Relaxed structures: ZrRhAs

In ZrRhAs, a fraction x of the As atoms was replaced by P. Every composition used one cell of 12 atoms with 4 of these sites, and the atoms and the lattice relaxed.

ZrRhAs (F-43m), relaxed in r2SCAN+D3(BJ)-ATM (our DFT code):
{"group": "F-43m", "cell": {"a": 6.055}, "sites": [["As", "4b", 0, 0, 0.5], ["Rh", "4d", 0.25, 0.25, 0.75], ["Zr", "4a", 0, 0, 0]]}

Zr4Rh4As3P (P-43m), relaxed in PBEsol (our DFT code):
{"group": "P-43m", "cell": {"a": 6.004}, "sites": [["As", "3d", 0, 0, 0.5], ["P", "1b", 0.5, 0.5, 0.5], ["Rh", "4e", 0.2529, 0.2529, 0.7471], ["Zr", "1a", 0, 0, 0], ["Zr", "3c", 0, 0.5, 0.5]]}

Zr4Rh4As3P (P-43m), relaxed in LDA (GPAW):
{"group": "P-43m", "cell": {"a": 5.968}, "sites": [["As", "3d", 0, 0, 0.5], ["P", "1b", 0.5, 0.5, 0.5], ["Rh", "4e", 0.2529, 0.2529, 0.7471], ["Zr", "1a", 0, 0, 0], ["Zr", "3c", 0, 0.5, 0.5]]}

Zr2Rh2AsP (P-4m2), relaxed in PBEsol (our DFT code):
{"group": "P-4m2", "cell": {"a": 4.224, "c": 5.978}, "sites": [["As", "1b", 0.5, 0.5, 0], ["P", "1d", 0, 0, 0.5], ["Rh", "2g", 0, 0.5, 0.7444], ["Zr", "1a", 0, 0, 0], ["Zr", "1c", 0.5, 0.5, 0.5]]}

Zr2Rh2AsP (P-4m2), relaxed in LDA (GPAW):
{"group": "P-4m2", "cell": {"a": 4.2, "c": 5.943}, "sites": [["As", "1b", 0.5, 0.5, 0], ["P", "1d", 0, 0, 0.5], ["Rh", "2g", 0, 0.5, 0.7445], ["Zr", "1a", 0, 0, 0], ["Zr", "1c", 0.5, 0.5, 0.5]]}

Zr2Rh2AsP (P-4m2), relaxed in r2SCAN+D3(BJ)-ATM (our DFT code):
{"group": "P-4m2", "cell": {"a": 4.241, "c": 6.002}, "sites": [["As", "1b", 0.5, 0.5, 0], ["P", "1d", 0, 0, 0.5], ["Rh", "2g", 0, 0.5, 0.7446], ["Zr", "1a", 0, 0, 0], ["Zr", "1c", 0.5, 0.5, 0.5]]}

Zr4Rh4AsP3 (P-43m), relaxed in PBEsol (our DFT code):
{"group": "P-43m", "cell": {"a": 5.947}, "sites": [["As", "1a", 0, 0, 0], ["P", "3c", 0, 0.5, 0.5], ["Rh", "4e", 0.2527, 0.2527, 0.2527], ["Zr", "1b", 0.5, 0.5, 0.5], ["Zr", "3d", 0, 0, 0.5]]}

Zr4Rh4AsP3 (P-43m), relaxed in LDA (GPAW):
{"group": "P-43m", "cell": {"a": 5.914}, "sites": [["As", "1a", 0, 0, 0], ["P", "3c", 0, 0.5, 0.5], ["Rh", "4e", 0.2526, 0.2526, 0.2526], ["Zr", "1b", 0.5, 0.5, 0.5], ["Zr", "3d", 0, 0, 0.5]]}

ZrRhP (F-43m), relaxed in LDA (GPAW):
{"group": "F-43m", "cell": {"a": 5.886}, "sites": [["P", "4b", 0, 0, 0.5], ["Rh", "4d", 0.25, 0.25, 0.75], ["Zr", "4a", 0, 0, 0]]}
